Relaxed surfaces of Li5V4O12F (P21/c)

Miller indices refer to the conventional cell with roughly a = 4.7 Å, b = 10.1 Å, c = 11.0 Å, beta = 114.7°. A slab's termination, or an adsorbate's site, needn't be the most stable one. Unless it was free, the lattice is the bulk crystal's, which may come from another functional.

A (102) slab (6 F, 30 Li, 72 O and 24 V atoms), relaxed in r2SCAN with the first 50 atoms held:
132
Lattice="10.118 0 0 0 16.8872 0 0 0 22.7728" pbc="T T F"
F 5.059 2.756 10.041
O 0.165 7.777 9.971
F 0 11.2 10.041
O 4.894 16.22 9.971
O 5.224 6.179 10.112
O 9.953 14.623 10.112
O 8.71 0.884 10.533
O 6.467 9.327 10.533
O 1.14 0.234 10.81
O 3.919 8.678 10.81
O 9.674 3.516 10.954
O 5.503 11.959 10.954
V 0.334 1.636 11.22
O 7.057 4.224 11.198
V 4.725 10.079 11.22
O 8.12 12.667 11.198
V 1.584 4.438 11.256
V 3.475 12.881 11.256
Li 3.712 1.91 11.403
Li 6.391 2.416 11.399
O 1.901 2.655 11.393
Li 5.059 4.652 11.386
O 8.217 6.649 11.38
Li 3.727 6.888 11.374
Li 6.406 7.394 11.37
Li 1.347 10.353 11.403
Li 8.786 10.86 11.399
O 3.158 11.099 11.393
Li 0 13.096 11.386
O 6.96 15.092 11.38
Li 1.332 15.331 11.374
Li 8.771 15.838 11.37
V 8.534 4.866 11.517
V 6.643 13.31 11.517
O 3.061 5.08 11.575
V 9.784 7.668 11.553
O 1.998 13.524 11.575
V 5.393 16.112 11.553
O 0.444 5.788 11.819
O 4.615 14.232 11.819
O 6.199 0.626 11.963
O 8.978 9.07 11.963
O 1.408 8.42 12.24
O 3.651 16.864 12.24
O 4.894 3.125 12.661
F 5.059 6.548 12.732
O 0.165 11.568 12.661
F 0 14.991 12.732
O 9.953 1.527 12.802
O 5.224 9.971 12.802
O 0.345 4.269 7.311
O 4.783 12.59 7.273
F 4.997 15.625 7.398
O 8.573 14.445 7.847
O 6.569 5.926 7.871
O 4.085 4.927 8.008
O 0.871 13.375 7.966
Li 6.716 15.146 7.96
Li 2.255 5.564 8.098
O 5.31 8.356 8.13
Li 3.621 14.72 8.142
O 9.94 16.831 8.107
Li 5.082 0.255 8.319
O 7.222 0.306 8.375
O 8.36 2.741 8.383
V 5.036 6.26 8.449
O 6.857 11.151 8.422
V 0.004 14.716 8.435
Li 8.209 6.759 8.488
O 3.185 7.312 8.483
O 8.053 8.743 8.462
O 2.976 1.263 8.596
O 1.912 15.743 8.556
O 2.074 9.717 8.717
V 8.625 1.03 8.792
Li 3.786 3.173 8.794
V 9.905 3.85 8.754
Li 7.148 4.243 8.822
V 6.601 9.462 8.803
Li 1.723 11.977 8.839
V 5.283 12.285 8.752
Li 8.044 12.819 8.803
V 1.571 0.472 8.937
V 3.499 8.926 8.951
Li 10.059 9.481 8.985
O 0.51 2.045 9.142
O 4.555 10.445 9.132
O 6.275 13.596 9.222
O 8.88 5.151 9.274
O 1.479 4.576 9.542
O 3.565 12.991 9.516
O 6.538 13.171 13.231
O 8.624 4.756 13.256
O 3.821 12.596 13.499
O 1.216 4.152 13.551
O 9.614 7.302 13.641
O 5.569 15.702 13.631
V 6.63 0.389 13.835
Li 5 8.267 13.788
V 8.558 8.821 13.822
Li 6.782 5.771 13.933
Li 2.985 4.929 13.969
V 0.224 5.462 14.021
V 1.542 8.285 13.97
Li 2.089 13.505 13.951
V 4.846 13.898 14.019
Li 8.845 14.575 13.978
V 3.566 16.717 13.98
O 7.133 8.031 14.056
O 6.971 2.004 14.216
O 8.035 16.485 14.177
V 5.063 3.032 14.338
O 2.994 9.005 14.31
O 8.244 10.435 14.289
Li 3.15 10.989 14.285
V 10.095 11.487 14.323
O 2.163 0.555 14.398
O 1.798 6.597 14.351
O 3.301 15.006 14.39
Li 0.023 0.605 14.454
Li 8.68 3.028 14.63
O 0.251 9.392 14.642
O 4.881 0.916 14.666
Li 7.314 12.183 14.675
Li 1.657 2.601 14.813
O 5.93 4.372 14.807
O 9.144 12.821 14.765
O 3.514 3.303 14.926
O 1.51 11.821 14.902
F 10.056 2.123 15.375
O 9.842 5.158 15.5
O 5.404 13.479 15.462

A (102) slab (8 F, 40 Li, 96 O and 32 V atoms), relaxed in r2SCAN+rVV10 with the first 74 atoms held:
176
Lattice="10.0175 0 0 0 16.8666 0 0 0 25.4002" pbc="T T F"
O 9.584 7.293 10.955
O 5.442 15.726 10.955
O 6.973 8.011 11.135
O 8.053 16.445 11.135
V 0.307 5.427 11.205
V 4.702 13.86 11.205
O 6.91 2.019 11.347
V 1.58 8.192 11.265
O 8.116 10.452 11.347
V 3.428 16.626 11.265
Li 0 0 11.366
Li 1.366 2.25 11.369
Li 8.704 2.777 11.38
Li 3.695 5.656 11.352
Li 6.375 6.183 11.363
O 1.901 6.415 11.385
Li 5.009 8.433 11.366
Li 3.642 10.684 11.369
Li 6.323 11.211 11.38
Li 1.314 14.089 11.352
Li 8.651 14.616 11.363
O 3.107 14.848 11.385
V 6.589 0.241 11.467
V 5.315 3.006 11.528
V 8.437 8.674 11.467
V 9.711 11.44 11.528
O 1.964 0.422 11.597
O 3.044 8.855 11.597
O 4.575 1.141 11.777
O 0.434 9.574 11.777
O 6.111 4.416 11.971
O 8.915 12.85 11.971
O 3.578 3.723 12.214
O 1.431 12.157 12.214
O 4.835 6.913 12.616
O 0.174 15.346 12.616
F 0 1.892 12.7
F 5.009 10.325 12.7
O 9.844 5.303 12.784
O 5.182 13.737 12.784
O 6.439 0.06 13.186
O 8.587 8.493 13.186
O 1.102 7.8 13.429
O 3.906 16.233 13.429
O 5.442 2.642 13.623
O 9.584 11.076 13.623
O 8.053 3.361 13.803
O 6.973 11.794 13.803
V 4.702 0.777 13.873
V 3.428 3.542 13.933
V 0.307 9.21 13.873
V 1.58 11.975 13.933
Li 1.314 1.006 14.02
Li 8.651 1.533 14.031
Li 0 3.783 14.034
O 6.91 5.802 14.015
Li 1.366 6.033 14.037
Li 8.704 6.56 14.048
Li 3.695 9.439 14.02
Li 6.375 9.966 14.031
Li 5.009 12.216 14.034
O 8.116 14.235 14.015
Li 3.642 14.467 14.037
Li 6.323 14.994 14.048
O 3.107 1.765 14.053
V 6.589 4.024 14.135
O 1.901 10.198 14.053
V 8.437 12.457 14.135
V 5.315 6.79 14.196
V 9.711 15.223 14.196
O 1.964 4.205 14.265
O 3.044 12.638 14.265
O 4.575 4.924 14.446
O 0.434 13.357 14.446
O 0.249 7.996 7.255
O 4.71 16.434 7.276
F 4.908 2.552 7.45
O 8.479 1.408 7.874
O 6.524 9.831 7.919
Li 6.618 2.126 8.042
O 9.757 3.827 8.032
O 5.268 12.28 8.029
Li 3.511 1.619 8.062
O 0.73 0.111 8.216
O 4.246 8.557 8.225
Li 4.908 4.107 8.341
O 1.763 2.61 8.357
O 7.072 4.12 8.448
O 2.93 4.998 8.402
O 8.233 6.543 8.403
O 3.216 11.068 8.423
O 6.787 14.979 8.414
V 0.013 1.583 8.501
V 4.959 10.01 8.519
O 7.982 12.576 8.506
O 2.066 13.472 8.459
Li 7.066 8.096 8.636
V 9.826 7.629 8.732
Li 8.067 10.602 8.69
Li 7.935 16.614 8.675
V 1.522 4.265 8.824
V 8.494 4.841 8.773
Li 3.547 6.93 8.837
V 3.483 12.733 8.845
V 6.518 13.294 8.778
Li 1.645 15.497 8.843
V 5.188 16.095 8.754
Li 1.499 10.232 8.905
Li 9.928 13.165 8.939
O 0.544 5.87 9.12
O 4.482 14.29 9.141
O 6.192 0.523 9.271
O 8.831 8.957 9.282
O 1.467 8.396 9.542
O 3.506 16.779 9.534
O 0.221 11.542 9.938
O 4.779 3.211 10.014
F 0.155 14.668 10.013
F 4.812 6.417 10.083
O 9.835 1.674 10.176
O 5.17 10.129 10.191
O 8.717 4.672 10.537
O 6.313 13.104 10.54
O 1.315 4.037 10.646
O 3.687 12.478 10.662
O 8.696 16.605 14.738
O 6.323 8.179 14.754
O 3.708 7.544 14.863
O 1.304 15.979 14.86
O 0.161 2.087 15.21
O 4.826 10.542 15.224
F 9.821 5.799 15.317
O 9.788 9.006 15.386
F 5.163 14.415 15.388
O 5.23 0.674 15.462
O 6.476 3.82 15.858
O 8.515 12.303 15.866
O 3.822 3.259 16.118
O 1.184 11.693 16.129
O 5.552 6.346 16.28
O 9.491 14.793 16.259
Li 6.508 1.985 16.496
Li 4.919 15.918 16.461
Li 8.555 5.287 16.563
V 3.485 7.375 16.628
V 6.531 7.951 16.576
V 0.179 12.988 16.646
Li 6.654 13.586 16.558
V 1.509 15.789 16.622
V 8.492 16.35 16.555
Li 3.058 1.614 16.711
V 4.817 4.587 16.668
Li 2.926 12.469 16.725
Li 2.057 4.12 16.764
V 9.968 2.207 16.881
V 5.022 10.633 16.9
O 7.075 15.611 16.941
O 2.973 16.507 16.895
O 8.225 1.148 16.977
O 3.224 5.674 16.997
O 7.938 7.219 16.999
O 2.063 8.097 16.953
O 6.772 9.606 17.044
O 1.778 14.104 16.987
Li 9.917 8.109 17.059
O 9.255 3.659 17.175
O 5.739 12.105 17.184
Li 8.519 10.597 17.338
O 4.748 8.389 17.368
Li 1.609 10.091 17.358
O 0.259 16.803 17.372
O 1.516 2.385 17.481
O 3.47 10.809 17.526
F 9.917 9.665 17.95
O 5.258 4.221 18.146
O 9.719 12.649 18.125

A (13-1) slab (8 F, 40 Li, 96 O and 32 V atoms), relaxed in r2SCAN+rVV10 with the first 76 atoms held:
176
Lattice="9.7216 0 0 -0.1492 17.1231 0 0 0 26.2725" pbc="T T F"
O 9.413 1.726 11.162
O 7.663 4.102 11.341
O 9.573 14.13 11.346
O 3.321 13.207 11.354
O 5.947 13.943 11.403
O 6.778 1.391 11.723
Li 8.347 12.664 11.666
O 8.157 16.34 11.742
V 1.623 1.079 11.785
Li 3.271 3.715 11.881
O 4.478 10.794 11.865
Li 1.515 12.244 11.905
O 1.842 10.156 12.005
V 4.84 12.624 11.959
V 3.213 9.231 12.08
O 6.844 11.61 12.101
V -0.046 15.582 12.104
Li 4.886 1.053 12.181
Li 6.16 3.357 12.205
Li -0.05 9.615 12.181
Li 3.462 15.873 12.158
V 9.668 3.647 12.259
O 2.778 7.62 12.261
V 6.409 9.999 12.282
V 4.782 6.606 12.403
O 7.78 9.074 12.358
Li 8.107 6.985 12.458
O 5.145 8.435 12.498
Li 6.351 15.514 12.481
O 2.994 0.715 12.639
V 8.148 1.028 12.578
O 1.465 2.889 12.621
Li 1.275 6.565 12.696
O 0.049 5.099 13.016
O 3.675 5.286 12.959
O 6.301 6.023 13.008
O 1.959 15.127 13.021
O 0.358 0.381 13.201
O 8.56 2.703 13.335
O 4.935 2.59 13.495
F -0.025 7.738 13.535
F 4.761 16.299 13.535
O 4.737 12.885 13.576
O 1.112 12.772 13.736
O 9.313 15.095 13.87
O 7.713 0.348 14.049
O 3.371 9.452 14.063
O 5.997 10.189 14.111
O 9.622 10.376 14.054
Li 8.397 8.91 14.375
O 6.678 14.76 14.432
O 8.207 12.586 14.45
V 1.524 14.448 14.493
O 4.527 7.04 14.573
Li 1.565 8.49 14.613
Li 3.172 17.084 14.589
O 1.892 6.402 14.713
V 4.89 8.87 14.667
V 3.263 5.476 14.789
O 6.894 7.856 14.81
V 0.004 11.828 14.812
Li 0 5.861 14.889
Li 3.512 12.119 14.866
Li 4.786 14.422 14.889
Li 6.061 16.726 14.913
O 2.827 3.865 14.969
V 6.459 6.245 14.99
V 9.568 17.016 14.967
V 4.832 2.852 15.111
O 7.83 5.319 15.066
Li 8.157 3.231 15.166
O 5.194 4.681 15.206
Li 6.401 11.76 15.19
O 2.894 14.084 15.347
V 8.049 14.397 15.286
O 1.365 16.258 15.329
Li 1.911 14.991 7.993
Li 6.082 7.99 8.103
O 5.111 9.858 8.101
O 0.878 3.299 8.228
F 4.542 7.05 8.171
O 8.141 8.001 8.257
F 0.12 15.37 8.432
O 4.36 13.826 8.538
O 9.521 0.77 8.606
O 9.051 5.384 8.607
O 3.069 16.363 8.563
Li 8.266 16.282 8.718
O 5.155 1.15 8.831
O 1.342 6.595 9.003
O 6.111 15.54 9.043
V 1.314 4.809 9.126
O 6.34 4.865 9.076
Li 4.625 5.506 9.07
O 1.744 13.48 9.126
O 8.115 2.922 9.152
Li 3.131 7.473 9.206
O 2.995 11.226 9.249
O 7.567 13.363 9.174
V 4.597 16.702 9.217
Li 1.31 16.949 9.203
V 9.636 2.232 9.326
O 2.948 4.514 9.271
V 9.183 7.273 9.301
Li 3.669 2.511 9.419
Li 9.587 13.814 9.385
V 3.238 12.887 9.486
V 4.805 10.255 9.619
V 6.061 13.821 9.559
V 7.786 4.852 9.787
Li 6.332 2.265 9.89
O 5.275 12.121 9.903
Li 8.267 9.834 10.028
Li 1.407 10.09 10.039
O 2.056 1.695 10.25
O 0.121 8.613 10.166
O 3.604 9.036 10.247
O 6.295 9.689 10.359
O 0.584 4.245 10.598
O 8.139 6.565 10.554
O 4.762 6.324 10.816
F 9.462 11.277 10.834
F 4.719 2.948 10.915
O 4.504 16.638 10.875
O 1.06 16.538 11.053
Li 1.211 2.84 14.803
O 0.147 1.389 15.645
O 3.816 1.456 15.76
O 6.419 2.333 15.761
O 1.715 11.407 15.775
O 0.201 13.725 15.911
O 8.463 16.087 16.023
F 4.873 12.233 16.15
O 4.899 15.957 16.103
F 0.354 3.93 16.208
O 4.896 9.076 16.3
O 8.846 11.163 16.432
O 9.18 7.144 16.52
O 1.493 8.89 16.601
O 3.407 5.826 16.711
O 6.116 6.443 16.826
O 7.558 13.75 16.782
Li 2.238 4.115 16.98
O 4.346 3.43 17.144
Li 8.031 5.647 17.13
Li 6.535 8.278 17.174
Li 4.776 10.711 17.259
Li 2.919 13.47 17.318
Li 0.208 2.292 17.366
V 1.67 10.666 17.374
V 4.939 5.164 17.469
Li 2.618 7.435 17.507
V 3.665 1.636 17.592
V 6.615 2.515 17.614
V 0.118 8.232 17.637
Li 5.931 13.039 17.726
O 6.768 4.204 17.8
O 6.521 11.014 17.806
V 9.534 13.359 17.77
V 4.82 15.824 17.775
O 8.092 1.877 17.896
O 2.175 2.266 17.927
V 8.165 10.748 17.939
O 1.331 12.597 17.996
Li 8.112 16.078 17.974
O 8.083 8.937 18.074
O 3.138 10.575 18.052
O 4.419 14.225 18.134
O 3.455 17.112 18.063
O 6.303 16.151 18.397
O 5.371 1.706 18.505
O 0.404 10.121 18.468
O 9.565 14.806 18.47
O 0.941 7.301 18.68
O 8.577 12.236 18.837
O 4.666 5.531 18.977

A (13-1) slab (8 F, 40 Li, 96 O and 32 V atoms), relaxed in r2SCAN+rVV10 with the first 72 atoms held:
176
Lattice="9.7216 0 0 -0.1492 17.1231 0 0 0 25.4741" pbc="T T F"
O 8.257 2.971 10.943
O 6.728 5.146 10.925
Li 8.298 16.418 10.868
V 1.573 4.833 10.987
Li 3.221 7.469 11.083
O 4.428 14.549 11.067
Li 1.465 15.999 11.106
O 1.793 13.91 11.207
V 4.79 16.378 11.161
V 0.054 2.213 11.306
V 3.163 12.985 11.282
O 6.795 15.364 11.303
Li 3.561 2.504 11.36
Li 4.836 4.807 11.383
Li 6.111 7.111 11.406
Li -0.099 13.369 11.383
V 9.618 7.402 11.46
O 2.728 11.374 11.463
V 6.36 13.753 11.484
V 4.732 10.36 11.605
O 7.73 12.828 11.559
Li 6.45 2.145 11.683
Li 8.057 10.739 11.66
O 5.095 12.189 11.699
O 2.944 4.469 11.841
V 8.099 4.782 11.779
O 1.415 6.644 11.822
Li 1.225 10.319 11.898
O 2.058 1.758 12.223
O 0 8.854 12.218
O 3.625 9.04 12.161
O 6.251 9.777 12.21
O 0.309 4.135 12.403
O 8.511 6.458 12.537
F 4.861 2.93 12.737
O 4.885 6.345 12.696
F -0.075 11.492 12.737
O 4.687 16.639 12.778
O 1.062 16.526 12.937
O 9.413 1.726 13.072
O 7.663 4.102 13.251
O 3.321 13.207 13.264
O 5.947 13.943 13.313
O 9.573 14.13 13.256
O 6.778 1.391 13.633
Li 8.347 12.664 13.576
V 1.623 1.079 13.695
O 8.157 16.34 13.652
Li 3.271 3.715 13.791
O 4.478 10.794 13.775
Li 1.515 12.244 13.814
O 1.842 10.156 13.915
V 4.84 12.624 13.869
V 3.213 9.231 13.99
O 6.844 11.61 14.011
V -0.046 15.582 14.014
Li 4.886 1.053 14.091
Li 6.16 3.357 14.114
Li -0.05 9.615 14.091
Li 3.462 15.873 14.068
V 9.668 3.647 14.168
O 2.778 7.62 14.171
V 6.409 9.999 14.192
V 4.782 6.606 14.313
O 7.78 9.074 14.268
Li 8.107 6.985 14.368
O 5.145 8.435 14.407
Li 6.351 15.514 14.391
O 2.994 0.715 14.549
V 8.148 1.028 14.487
O 1.465 2.889 14.531
Li 1.275 6.565 14.606
Li 6.049 11.802 7.242
O 5.055 13.662 7.3
F 4.578 10.818 7.381
O 0.967 6.974 7.475
O 8.101 11.75 7.554
O 3.519 3.426 7.685
O 9.115 9.076 7.716
O 9.584 4.355 7.846
O 4.488 0.614 7.87
Li 7.671 3.667 8.017
O 5.933 4.65 8.084
O 6.435 2.058 8.217
Li 4.715 9.265 8.248
O 1.315 10.416 8.231
O 1.803 0.363 8.34
O 8.24 6.619 8.312
O 2.987 8.358 8.335
O 6.429 8.548 8.348
V 1.327 8.575 8.306
V 4.986 3.298 8.44
Li 1.752 3.407 8.362
Li 3.156 11.209 8.435
O 2.898 15.111 8.403
V 0.026 5.851 8.512
O 7.586 16.915 8.474
Li 3.479 6.4 8.59
V 9.246 11.058 8.559
V 3.101 16.796 8.65
V 6.248 0.391 8.775
V 4.715 14.072 8.81
Li -0.125 16.919 8.812
V 7.938 8.508 8.921
Li 7.992 13.279 8.896
Li 6.415 6.105 9.112
O 5.228 15.863 9.099
Li 1.398 13.959 9.227
O 2.007 5.452 9.437
O 0.03 12.453 9.41
O 3.505 12.843 9.436
O 6.193 13.429 9.568
O 0.734 8.107 9.821
O 8.304 10.223 9.781
F -0.024 15.331 9.912
F 4.669 6.694 10.041
O 4.727 10.073 10.017
O 4.724 3.237 10.095
O 1.173 3.16 10.246
O 9.416 5.523 10.353
O 7.891 7.775 10.517
O 3.227 16.939 10.522
O 6.042 0.634 10.563
O 9.648 0.757 10.55
O 0.063 5.139 14.895
O 3.727 5.224 14.977
O 6.353 6.077 14.957
O 1.685 15.068 14.954
O 0.353 0.281 15.185
O 8.586 2.718 15.231
O 4.947 2.627 15.301
F 4.739 15.942 15.417
F 0.265 7.919 15.533
O 4.943 12.844 15.496
O 8.681 14.781 15.561
O 9.019 10.939 15.75
O 1.446 12.536 15.766
O 7.551 0.426 15.91
O 3.34 9.569 15.946
O 6.049 10.198 16.022
O 4.375 7.165 16.326
Li 8.176 9.223 16.279
Li 6.692 11.966 16.251
Li 1.949 8.162 16.427
Li 3.308 17 16.401
V 1.747 14.27 16.511
Li 4.881 14.436 16.564
V 4.893 8.941 16.67
Li 2.621 11.239 16.721
V 3.579 5.433 16.791
V 6.438 6.301 16.825
V 0.053 11.976 16.847
Li 0.114 5.571 16.905
V 4.931 2.527 16.973
O 6.726 7.967 17.015
V 0.245 17.097 17.018
O 7.871 5.584 17.093
O 2.125 6.15 17.097
Li 8.259 3.416 17.191
O 3.204 14.046 17.193
V 8.186 14.556 17.154
O 6.562 14.942 17.231
O 1.687 16.233 17.173
Li 6.114 16.938 17.191
O 3.436 3.74 17.274
O 4.632 0.921 17.397
O 8.066 12.758 17.351
O 6.413 2.94 17.534
O 0.44 13.871 17.605
Li 1.602 3.011 17.676
F 0.201 4.021 17.682
O 0.636 1.387 17.753
O 5.194 5.473 17.766
O 0.868 11.004 17.863
O 8.817 16.089 17.919
O 4.622 9.274 18.188

A (010) slab (4 F, 20 Li, 48 O and 16 V atoms), relaxed in r2SCAN+rVV10 with the first 56 atoms held:
88
Lattice="4.6293 0 0 0.1044 9.721 0 0 0 35.675" pbc="T T F"
Li 2.352 1.589 11.638
Li 1.945 8.427 11.691
O 1.269 3.407 11.755
V 2.112 4.917 11.905
O 0.728 6.039 12.226
O 0.582 9.666 12.289
O 2.991 1.179 13.432
O 2.845 4.806 13.369
V 4.374 0.057 13.753
O 3.636 8.268 13.902
Li 4.208 3.566 13.967
Li 0.089 6.45 14.019
O 0.672 2.051 14.231
O 1.274 9.4 14.9
V 2.079 1.601 15.027
O 1.845 6.758 15.16
F 0.052 4.861 15.333
Li 2.367 4.861 15.333
O 2.889 2.963 15.507
V 2.654 8.12 15.64
O 3.46 0.321 15.767
O 4.062 7.67 16.436
Li 4.644 3.271 16.647
Li 0.526 6.155 16.7
O 1.098 1.453 16.764
V 0.36 9.665 16.913
O 1.743 8.542 17.234
O 1.889 4.915 17.298
O 4.151 0.055 18.377
O 4.005 3.682 18.441
V 2.622 4.804 18.762
O 3.465 6.314 18.911
Li 2.788 1.295 18.975
Li 2.382 8.132 19.028
O 1.695 2.809 19.239
O 1.198 5.182 19.908
V 0.287 3.26 20.035
O 0.626 7.823 20.168
Li 0 0 20.342
F 2.315 0 20.342
O 4.108 1.898 20.515
V 4.446 6.461 20.648
O 3.536 4.539 20.775
O 3.039 6.912 21.444
Li 2.352 1.589 21.656
Li 1.945 8.427 21.708
O 1.269 3.407 21.773
V 2.112 4.917 21.922
O 0.728 6.039 22.243
O 0.582 9.666 22.306
O 2.991 1.179 23.449
O 2.845 4.806 23.386
V 4.374 0.057 23.77
O 3.636 8.268 23.92
Li 4.208 3.566 23.984
Li 0.089 6.45 24.037
O 1.924 4.921 7.246
O 3.977 3.602 8.459
Li 3.142 1.866 8.75
V 2.587 4.784 8.668
O 3.459 6.305 8.91
O 1.679 2.823 9.181
Li 2.323 7.803 9.385
O 1.18 5.191 9.885
V 0.276 3.282 9.994
O 0.559 7.863 10.143
F 2.66 9.485 10.258
O 4.137 1.844 10.424
Li 4.472 9.641 10.534
V 4.431 6.436 10.607
O 3.555 4.525 10.801
O 3.014 6.893 11.408
O 0.647 2.032 24.267
O 1.292 9.385 24.874
V 2.064 1.575 25.068
Li 2.105 4.78 25.141
O 1.875 6.704 25.251
F 0.293 4.625 25.417
O 2.822 3.002 25.532
V 2.643 8.142 25.681
O 3.443 0.33 25.79
Li 4.585 2.943 26.29
O 4.046 7.683 26.494
O 1.092 1.445 26.765
Li 0.879 6.727 26.925
V 0.324 9.645 27.007
O 1.715 8.463 27.216
O 4.186 0.06 28.429
